Relaxed surfaces of Ba4BiAuGa6Se10S6 (Pm)

Miller indices refer to the conventional cell with roughly a = 6.4 Å, b = 11.3 Å, c = 11.4 Å, beta = 90.4°. A slab's termination, or an adsorbate's site, needn't be the most stable one. Unless it was free, the lattice is the bulk crystal's, which may come from another functional.

A (011) slab (2 Au, 8 Ba, 2 Bi, 12 Ga, 12 S and 20 Se atoms), relaxed in r2SCAN with the first 24 atoms held:
56
Lattice="6.2796 0 0 0.2502 16.0523 0 0 0 30.8212" pbc="T T F"
Au 2.74 6.492 12.485
Ga 6.268 13.864 13.123
Ba 2.913 1.679 13.222
Ba 6.344 9.844 13.25
Ga 3.211 13.701 13.282
Bi 5.97 5.535 13.419
S 4.839 12.55 14.405
Se 1.601 15.041 14.507
Se 1.429 7.103 14.636
Se 4.52 4.019 14.897
Se 4.527 8.379 15.924
Se 4.502 0.328 15.95
S 1.501 2.847 16.041
S 1.318 10.854 16.06
Ga 6.109 1.723 17.138
Ba 6.344 13.638 17.139
Ga 2.933 9.693 17.193
Ga 2.898 1.529 17.327
Ba 2.913 5.637 17.278
Ga 6.131 9.555 17.328
S 1.25 0.402 18.427
S 1.476 8.396 18.458
Se 4.527 10.929 18.537
Se 4.502 2.876 18.562
Se 4.878 8.561 7.896
Se 4.424 0.467 7.952
S 1.22 3.01 8.042
S 1.8 11.175 8.035
Ga 0.179 9.96 9.092
Ga 2.84 1.848 9.151
Ba 0.19 5.835 9.222
Ga 3.242 9.802 9.185
Ga 6.041 1.708 9.256
Ba 3.144 13.882 9.368
S 1.622 8.621 10.33
S 1.386 0.531 10.423
Se 4.452 3.133 10.464
Se 4.827 11.163 10.46
Se 4.916 7.269 11.691
Se 1.431 4.34 11.837
Se 1.604 12.5 11.925
S 4.636 15.015 12.005
Se 1.625 12.327 19.795
Se 1.413 4.32 19.939
S 4.474 6.857 20.044
Se 4.763 15.022 19.955
Ba 6.134 1.659 21.139
Ba 2.867 9.542 21.124
Ga 6.103 5.692 21.212
Ga 3.046 5.519 21.313
Bi 6.153 13.255 21.455
Au 2.91 15.129 21.482
S 4.67 4.31 22.363
Se 1.46 6.851 22.555
Se 5.076 11.409 22.827
Se 1.093 15.022 23.05

A (011) slab (2 Au, 8 Ba, 2 Bi, 12 Ga, 12 S and 20 Se atoms), relaxed in r2SCAN with the first 24 atoms held:
56
Lattice="6.2796 0 0 0.2502 16.0523 0 0 0 30.6717" pbc="T T F"
Se 4.527 0.551 12.11
Se 4.752 8.552 12.137
S 1.318 3.025 12.246
S 1.751 11.071 12.227
Ba 6.344 5.81 13.326
Ga 6.36 9.947 13.324
Ga 2.933 1.864 13.379
Ga 6.131 1.726 13.514
Ga 3.148 9.753 13.514
Ba 3.163 13.86 13.465
S 1.476 0.568 14.644
S 1.5 8.626 14.613
Se 4.527 3.101 14.724
Se 4.752 11.1 14.748
Se 4.909 7.282 15.924
Se 1.429 4.356 16.031
Se 1.601 12.51 16.123
S 4.638 15.013 16.212
Au 2.74 6.492 16.695
Ga 6.268 13.864 17.333
Ba 2.913 1.679 17.432
Ba 6.344 9.844 17.46
Ga 3.211 13.701 17.492
Bi 5.97 5.535 17.629
Au 3.334 13.813 7.743
Se 1.528 12.23 7.805
Se 5.18 15.36 7.778
Se 1.444 4.586 8.125
S 4.524 7.165 8.232
Ga 6.142 5.983 9.314
Ga 3.078 5.825 9.409
Bi 6.457 13.798 9.492
Ba 6.176 1.998 9.615
Ba 3.23 9.879 9.568
S 4.697 4.677 10.609
Se 1.501 7.214 10.65
Se 1.788 15.382 10.744
Se 4.887 12.364 10.959
S 4.841 12.542 18.604
Se 1.596 15.04 18.71
Se 1.444 7.108 18.826
Se 4.55 3.999 19.127
Se 4.614 8.352 20.136
Se 4.445 0.278 20.175
S 1.45 10.912 20.244
S 1.417 2.819 20.32
Ba 6.307 13.629 21.279
Ga 6.039 1.648 21.441
Ba 2.862 5.585 21.357
Ga 3.06 9.726 21.419
Ga 6.26 9.573 21.49
Ga 2.824 1.467 21.568
S 1.186 0.252 22.593
S 1.595 8.388 22.58
Se 4.696 10.97 22.692
Se 4.408 2.844 22.78

A (012) slab (3 Au, 12 Ba, 3 Bi, 18 Ga, 18 S and 30 Se atoms), relaxed in r2SCAN with the first 51 atoms held:
84
Lattice="6.2796 0 0 0.2502 25.1928 0 0 0 33.5629" pbc="T T F"
Se 4.909 19.605 12.61
Se 1.351 2.656 12.787
Se 4.527 15.259 12.805
S 1.501 6.802 13.013
Ba 2.913 9.841 13.297
Ba 6.344 22.522 13.251
S 4.589 0.263 13.484
S 1.476 12.832 13.536
Se 1.429 16.865 13.644
Au 2.74 19.101 13.593
Se 4.502 4.386 13.729
Ga 6.109 6.086 14.41
Ga 2.898 5.962 14.652
Bi 5.97 18.491 14.783
Se 4.502 7.632 15.393
Se 1.429 20.366 15.438
S 4.388 11.808 15.534
S 1.318 24.375 15.593
Ba 6.094 2.165 15.729
Ba 2.913 14.774 15.825
S 1.25 5.244 16.053
Se 1.351 9.407 16.247
Se 4.527 21.985 16.252
Se 4.52 17.526 16.668
Ga 6.018 11.076 16.962
Ga 2.933 23.635 17.036
Ga 2.961 10.972 17.166
Ga 6.131 23.547 17.208
Se 4.658 4.388 17.723
Se 4.277 0.042 17.917
Se 1.351 12.632 17.899
S 1.501 16.779 18.125
Ba 6.094 7.305 18.363
Ba 2.913 19.817 18.41
S 4.589 10.239 18.596
S 1.476 22.809 18.649
Au 2.49 3.885 18.706
Se 1.179 1.649 18.756
Se 4.502 14.362 18.841
Ga 6.109 16.063 19.522
Ga 2.898 15.939 19.764
Bi 5.72 3.275 19.896
Se 4.502 17.609 20.505
Se 1.179 5.15 20.55
S 4.388 21.785 20.646
S 1.068 9.158 20.706
Ba 6.094 12.141 20.842
Ba 2.913 24.75 20.938
S 1.25 15.221 21.165
Se 4.277 6.769 21.364
Se 1.351 19.383 21.359
S 1.609 21.695 7.964
Se 4.699 19.358 8.853
Ga 6.315 21.112 9.439
Ga 3.086 21.07 9.536
Se 4.709 22.687 10.346
S 4.424 1.874 10.439
S 1.297 14.36 10.482
Ba 0.272 17.46 10.688
Ba 2.973 4.475 10.898
Se 1.907 7.606 10.97
Se 1.594 24.64 11.036
S 1.532 20.362 11.114
Se 4.504 11.925 11.248
Ga 6.027 1.017 11.832
Ga 2.925 13.653 11.911
Ga 2.972 0.894 11.979
Ga 6.118 13.555 12.065
Ga 6.03 21.071 22.121
Se 4.319 2.157 22.169
Ga 2.698 8.477 22.195
Ga 5.916 8.326 22.336
Ga 2.97 20.946 22.291
Se 4.394 14.311 22.869
Se 4.355 10.008 23.038
Se 1.381 22.626 23.023
Ba 2.727 4.699 23.174
Ba 6.031 17.199 23.324
S 1.26 7.532 23.736
S 4.602 20.158 23.676
Se 1.314 12.068 23.883
Au 2.384 14.552 24.238
Bi 5.45 13.104 25.031
Se 0.653 15.209 25.852

A (021) slab (3 Au, 12 Ba, 3 Bi, 18 Ga, 18 S and 30 Se atoms), relaxed in r2SCAN with the first 54 atoms held:
84
Lattice="6.2796 0 0 0.5004 25.5677 0 0 0 34.2026" pbc="T T F"
Bi 5.97 2.035 12.179
S 1.726 13.497 12.824
Se 1.601 9.13 12.938
Se 5.002 21.864 12.948
Se 4.52 0.132 13.107
Ba 6.594 18.888 13.217
Ba 6.344 6.179 13.371
Se 4.777 15.877 13.694
Se 1.429 3.142 13.827
S 4.638 11.479 13.808
S 2.001 24.228 13.825
Ga 6.268 10.036 14.512
Ga 6.61 22.817 14.514
Ga 3.211 9.831 14.612
Ga 3.399 22.572 14.633
S 4.839 8.387 15.317
Se 1.679 16.659 15.329
S 1.75 21.157 15.323
Se 4.527 3.95 15.45
Ba 3.163 13.677 15.82
Ba 2.913 0.92 15.875
Se 5.159 19.471 16.146
Se 1.601 10.719 16.195
Se 5.002 23.464 16.227
S 1.318 6.256 16.356
Au 2.99 18.478 16.63
Ga 2.933 4.799 17.067
Ga 6.131 4.625 17.152
Bi 6.22 17.276 17.216
S 1.476 3.171 17.861
Se 4.752 11.538 17.986
Se 1.851 24.372 17.975
Se 4.77 15.373 18.145
Ba 6.344 8.561 18.254
Ba 6.594 21.42 18.408
Se 4.527 5.55 18.732
S 4.388 1.153 18.846
S 1.751 13.901 18.863
Se 1.679 18.384 18.865
Ga 6.519 25.278 19.549
Ga 6.36 12.49 19.551
Ga 3.461 25.072 19.65
Ga 3.148 12.246 19.67
Se 1.429 6.332 20.367
S 1.5 10.831 20.361
S 5.089 23.628 20.354
Se 4.777 19.191 20.488
Ba 2.913 3.351 20.857
Ba 3.163 16.162 20.913
Se 1.351 0.393 21.233
Se 4.909 9.144 21.183
Se 4.752 13.138 21.265
S 1.568 21.498 21.394
Au 2.74 8.152 21.668
Se 1.579 19.468 7.873
S 4.671 21.886 8.719
Ba 6.334 16.698 8.865
Ga 6.284 20.468 9.45
Ga 3.213 20.284 9.467
Se 1.052 1.103 10.061
S 4.828 18.852 10.323
Se 4.843 14.305 10.395
Au 2.867 2.617 10.502
Ba 3.399 23.997 10.933
Se 4.722 4.066 11.021
Se 1.651 21.173 11.089
S 1.63 16.606 11.357
Ga 3.217 15.021 12.049
Ga 6.405 14.932 12.179
Ga 3.209 20.042 22.149
Bi 5.972 7.01 22.221
Ga 6.401 19.844 22.182
S 1.756 18.408 22.871
Se 4.364 0.949 23.023
Se 4.689 4.902 23.134
Ba 6.535 23.691 23.208
Se 4.84 20.801 23.771
S 1.306 3.169 23.854
Se 1.398 7.948 23.987
Ga 2.738 1.56 24.711
Ga 5.93 1.778 24.683
S 1.099 0.139 25.405
Ba 2.661 5.33 25.381
Se 4.3 2.53 26.315
